Relaxed structures from a DFT study of an ordered monolayer of the thiol C18H38S (R-SH → RS* + H*, R = octadecyl, H* on a surface anion) on bare GaN(10-10)

They can include metastable forms, forms that only their symmetry keeps from distorting, and reference structures, such as a clean host or a free molecule. Many lattices were held, and may come from another functional. Learned potentials proposed many of the starting structures, and made any amorphous part.

A slab (36 C, 40 Ga, 76 H, 40 N and 2 S atoms), relaxed in rev-vdW-DF2 with the first 40 atoms held:
194
Lattice="-2.1454 10.6106 0 -8.053 1.5158 0 0 0 54" pbc="T T F"
N -2.328 0.959 1
N -7.589 3.991 1
N -4.797 5.507 1
N -2.005 7.022 1
N -7.266 10.054 1
Ga -6.734 2.416 1.248
Ga -3.942 3.932 1.248
Ga -1.15 5.448 1.248
Ga -6.411 8.479 1.248
Ga -3.619 9.995 1.248
Ga -1.228 2.262 1.797
Ga -6.489 5.293 1.797
Ga -3.697 6.809 1.797
Ga -8.957 9.841 1.797
Ga -6.165 11.357 1.797
N -4.948 2.455 1.881
N -2.155 3.97 1.881
N -7.416 7.002 1.881
N -4.624 8.518 1.881
N -9.885 11.549 1.881
N -0.935 1.723 3.729
N -6.196 4.754 3.729
N -3.404 6.27 3.729
N -8.665 9.302 3.729
N -5.873 10.818 3.729
Ga -0.011 0.02 3.779
Ga -5.272 3.052 3.779
Ga -2.48 4.567 3.779
Ga -7.74 7.599 3.779
Ga -4.948 9.115 3.779
Ga -2.63 1.514 4.622
N -6.354 1.715 4.649
N -3.561 3.231 4.649
Ga -7.89 4.546 4.622
Ga -5.098 6.062 4.622
N -8.822 6.263 4.649
Ga -2.306 7.578 4.622
N -6.03 7.778 4.649
N -3.238 9.294 4.649
Ga -7.567 10.609 4.622
N -2.318 0.959 6.481
Ga -6.666 2.281 6.519
Ga -3.863 3.794 6.513
N -7.603 4.001 6.513
N -4.798 5.506 6.488
Ga -9.122 6.82 6.528
N -1.996 7.029 6.521
Ga -6.343 8.342 6.508
Ga -3.53 9.849 6.522
N -7.277 10.052 6.476
Ga -4.035 0.771 7.361
Ga -1.254 2.263 7.437
N -4.957 2.489 7.42
Ga -6.491 5.324 7.411
Ga -3.713 6.812 7.412
N -4.642 8.519 7.409
Ga -8.951 9.885 7.432
N -2.173 3.988 7.452
N -7.423 7.04 7.458
N -9.897 11.586 7.45
N -5.87 10.788 9.154
Ga -5.312 3.004 9.298
Ga -2.427 4.556 9.337
N -6.176 4.755 9.277
N -3.412 6.24 9.306
Ga -7.756 7.563 9.35
Ga -4.902 9.113 9.262
N -0.963 1.691 9.366
N -8.604 9.313 9.372
Ga -10.169 12.119 9.404
Ga -2.368 7.706 9.949
Ga -7.945 4.663 9.997
Ga -2.702 1.438 10.203
N -6.351 1.751 10.237
N -3.555 3.194 10.16
N -8.819 6.265 10.237
N -6.005 7.779 10.181
N -3.251 9.289 10.168
Ga -7.534 10.776 10.168
Ga -5.106 6.053 10.282
H -3.74 3.515 11.124
H -6.148 8.11 11.147
S -5.738 10.894 12.084
H -3.791 8.177 12.328
S -5.042 5.248 12.398
H -2.34 2.944 12.522
H -4.693 2.25 13.009
H -2.776 7.026 13.237
C -3.848 1.614 13.32
C -3.701 7.633 13.287
H -2.676 10.266 13.298
H -5.843 7.299 13.426
C -2.555 2.414 13.469
H -1.571 5.001 13.492
C -4.905 6.719 13.494
H -1.709 1.721 13.628
H -9.571 10.726 14.115
C -2.501 9.708 14.238
H -4.114 1.118 14.268
H -7.49 3.283 14.404
H -8.543 5.453 14.395
C -3.599 8.659 14.421
C -1.462 4.466 14.456
H -4.872 6.287 14.507
H -8.606 8.647 14.544
H -4.572 9.182 14.512
C -2.594 3.45 14.591
H -3.564 3.982 14.565
H -6.306 2.24 15.188
C -7.311 2.685 15.319
H -7.427 7.586 15.326
C -0.3 0.057 15.43
H -3.442 8.129 15.381
H -6.546 5.357 15.547
C -8.418 8.06 15.466
H -1.302 0.515 15.568
H -2.534 2.943 15.572
C -1.431 5.463 15.609
H -7.628 10.739 15.647
H -2.426 5.945 15.703
H -5.288 4.335 16.25
H -6.355 9.708 16.318
C -6.298 4.75 16.438
H -2.258 10.087 16.354
C -7.302 3.604 16.544
C -7.359 10.128 16.53
H -1.271 4.918 16.56
H -4.453 2.19 16.749
H -8.318 4.023 16.693
H -5.523 7.423 16.664
C -8.368 8.994 16.672
H -9.376 9.424 16.843
H -4.248 6.392 17.325
H -3.152 1.169 17.378
H -7.087 3.005 17.45
C -5.255 6.803 17.541
C -4.158 1.57 17.617
H -8.135 8.404 17.579
C -6.252 5.651 17.672
H -3.379 4.233 17.842
H -4.465 9.469 17.756
C -7.286 11.023 17.765
H -7.263 6.062 17.865
H -8.296 11.425 17.983
H -3.179 8.443 18.401
H -2.08 3.211 18.47
H -5.997 5.044 18.562
C -4.184 8.851 18.631
H -7.009 10.411 18.645
C -3.085 3.612 18.71
C -5.175 7.696 18.779
H -1.255 0.911 18.86
C -4.068 2.453 18.86
H -2.3 6.275 18.947
H -6.18 8.104 19.002
H -5.074 2.855 19.094
H -10.158 12.007 19.478
H -9.057 6.759 19.56
C -0.962 0.285 19.725
H -3.779 1.835 19.731
H -4.895 7.084 19.658
C -2.005 5.648 19.81
C -4.095 9.738 19.872
H -8.231 4.47 19.972
C -2.994 4.492 19.955
H -9.28 9.824 20.04
H -5.1 10.142 20.105
H -3.998 4.897 20.188
H -6.927 3.434 20.563
H -7.97 8.806 20.65
H -3.808 9.119 20.745
C -7.926 3.835 20.827
H -2.709 3.87 20.826
C -8.974 9.201 20.903
C -0.858 1.16 20.975
H -6.016 1.257 21.113
H -7.07 6.49 21.075
C -1.899 6.522 21.059
H -1.86 1.559 21.227
H -2.902 6.917 21.314
H -5.787 5.449 21.732
H -0.556 0.532 21.835
H -6.862 10.867 21.798
C -6.801 5.84 21.924
H -1.591 5.897 21.92
C -7.885 11.24 21.976
C -7.804 4.698 22.083
C -8.867 10.082 22.149
H -0.745 3.591 22.341
H -1.817 8.961 22.398
H -6.75 6.471 22.826
H -5.709 1.278 22.866
H -7.508 4.057 22.934
H -8.562 9.459 23.01

A slab (36 C, 40 Ga, 76 H, 40 N and 2 S atoms), relaxed in rev-vdW-DF2 with the first 40 atoms held:
194
Lattice="-13.6372 -1.5158 0 -0.3234 -6.0632 0 0 0 54" pbc="T T F"
N -5.444 -6.62 1
N -13.497 -5.104 1
N -2.652 -5.104 1
N -10.705 -3.588 1
N -7.912 -2.072 1
Ga -12.642 -6.679 1.248
Ga -9.85 -5.163 1.248
Ga -7.057 -3.647 1.248
Ga -4.265 -2.131 1.248
Ga -1.473 -0.616 1.248
Ga -4.343 -5.317 1.797
Ga -12.396 -3.802 1.797
Ga -1.551 -3.802 1.797
Ga -9.604 -2.286 1.797
Ga -6.812 -0.77 1.797
N -10.855 -6.64 1.881
N -8.063 -5.125 1.881
N -5.271 -3.609 1.881
N -13.324 -2.093 1.881
N -2.479 -2.093 1.881
N -4.051 -5.856 3.729
N -12.104 -4.341 3.729
N -1.259 -4.341 3.729
N -9.312 -2.825 3.729
N -6.519 -1.309 3.729
Ga -11.179 -6.043 3.779
Ga -0.334 -6.043 3.779
Ga -8.387 -4.527 3.779
Ga -5.595 -3.012 3.779
Ga -2.803 -1.496 3.779
N -12.261 -7.38 4.649
Ga -5.745 -6.065 4.622
N -9.469 -5.864 4.649
Ga -2.953 -4.549 4.622
N -6.677 -4.348 4.649
Ga -11.006 -3.033 4.622
Ga -0.161 -3.033 4.622
N -3.885 -2.832 4.649
Ga -8.214 -1.517 4.622
N -1.093 -1.316 4.649
Ga -12.566 -6.817 6.525
N -5.458 -6.611 6.498
Ga -9.775 -5.294 6.511
N -13.502 -5.099 6.51
N -2.65 -5.113 6.484
Ga -6.975 -3.795 6.52
N -10.703 -3.577 6.492
Ga -4.196 -2.261 6.509
N -7.905 -2.075 6.491
Ga -1.39 -0.766 6.526
N -10.858 -6.602 7.44
Ga -4.347 -5.289 7.396
N -8.083 -5.11 7.434
Ga -12.407 -3.762 7.395
Ga -1.579 -3.804 7.421
N -5.277 -3.571 7.442
Ga -9.602 -2.253 7.399
N -13.335 -2.058 7.446
N -2.504 -2.086 7.426
Ga -6.833 -0.762 7.429
N -4.034 -5.873 9.244
Ga -11.189 -6.086 9.325
Ga -8.341 -4.526 9.304
N -12.066 -4.352 9.318
N -1.284 -4.374 9.309
Ga -5.613 -3.046 9.333
N -9.287 -2.825 9.25
Ga -2.759 -1.507 9.298
N -6.533 -1.328 9.335
Ga -13.631 -1.519 9.399
Ga -0.236 -2.92 9.94
Ga -5.793 -5.93 9.97
Ga -11.04 -2.87 9.999
N -12.259 -7.353 10.227
N -9.451 -5.865 10.181
N -6.681 -4.346 10.191
N -3.869 -2.849 10.185
N -1.095 -1.332 10.166
Ga -2.971 -4.598 10.29
Ga -8.228 -1.545 10.305
H -9.615 -5.546 11.147
H -4.03 -2.537 11.155
H -1.571 -2.819 12.285
S -3.102 -5.488 12.35
S -8.447 -2.387 12.385
H -7.454 -5.654 12.592
H -9.803 -6.35 13.13
H -0.094 -0.982 13.147
H -3.803 -3.322 13.249
H -0.801 -4.032 13.338
C -1.624 -3.294 13.285
C -2.962 -4.013 13.428
C -8.949 -6.968 13.46
C -7.66 -6.153 13.56
H -6.192 -3.85 13.741
H -6.492 -0.783 13.738
H -12.494 -6.686 14.133
H -12.9 -3.639 14.231
C -0.122 -1.425 14.161
C -1.43 -2.198 14.332
H -2.274 -1.487 14.269
H -8.903 -1.311 14.448
H -8.531 -4.395 14.482
H -3.085 -4.396 14.455
C -7.691 -5.091 14.663
C -6.383 -4.302 14.733
H -5.546 -5.003 14.922
H -4.874 -1.968 14.857
C -12.618 -7.131 15.141
H -1.142 -5.676 15.097
H -11.055 -4.798 15.224
C -13.613 -1.838 15.206
H -1.472 -2.643 15.346
H -11.449 -1.773 15.265
H -7.891 -5.576 15.638
H -7.22 -2.507 15.608
C -6.381 -3.204 15.799
H -3.85 -6.191 15.906
C -5.07 -2.418 15.851
H -4.232 -3.118 16.032
H -13.38 -5.333 16.068
C -12.538 -6.037 16.207
C -11.226 -5.256 16.22
H -0.088 -0.759 16.219
H -9.701 -2.919 16.344
H -10.381 -5.954 16.38
H -6.184 -6.669 16.74
H -6.582 -3.65 16.793
H -2.458 -4.308 16.935
C -5.028 -1.315 16.908
C -3.702 -0.554 16.914
H -12.039 -3.468 17.129
H -2.87 -1.266 17.082
H -12.697 -6.494 17.205
C -11.195 -4.165 17.292
C -9.886 -3.378 17.336
H -9.042 -4.075 17.505
H -8.352 -1.056 17.474
H -4.784 -4.787 17.788
C -2.624 -4.744 17.941
H -5.206 -1.755 17.91
C -3.953 -5.5 17.954
H -1.057 -2.424 17.988
H -1.792 -5.457 18.096
H -10.704 -1.586 18.236
H -11.378 -4.627 18.283
C -9.866 -2.289 18.41
C -8.552 -1.51 18.465
H -7.35 -5.233 18.603
H -7.716 -2.214 18.644
H -3.383 -2.924 18.832
H -4.123 -5.925 18.963
C -2.549 -3.635 18.99
C -1.225 -2.871 18.988
H -0.389 -3.581 19.143
H -13.314 -2.042 19.093
H -9.688 -5.775 19.355
H -10.061 -2.748 19.399
C -8.854 -6.48 19.534
C -7.536 -5.707 19.588
H -6.701 -6.416 19.739
H -5.986 -3.414 19.719
H -1.999 -1.064 19.894
H -2.717 -4.073 19.994
C -13.481 -2.523 20.078
C -1.165 -1.775 20.052
H -12.26 -6.275 20.225
H -12.644 -3.234 20.209
H -9.055 -6.935 20.524
H -8.335 -3.929 20.531
C -7.495 -4.636 20.678
C -6.18 -3.855 20.717
H -4.625 -1.522 20.809
H -5.341 -4.555 20.903
H -0.96 -5.307 21.047
H -1.343 -2.226 21.048
C -13.75 -7.526 21.178
C -12.442 -6.737 21.216
H -10.896 -4.393 21.361
H -11.273 -1.369 21.383
H -6.997 -2.049 21.574
H -7.668 -5.109 21.665
C -6.159 -2.745 21.768
C -4.841 -1.97 21.794
H -3.995 -2.632 22.042
H -13.265 -4.952 22.112
H -13.587 -1.95 22.159
C -12.423 -5.647 22.29
C -11.11 -4.867 22.334
H -4.86 -1.155 22.535
H -10.261 -5.531 22.567
H -6.352 -3.183 22.765
H -11.133 -4.071 23.095
H -12.614 -6.108 23.277
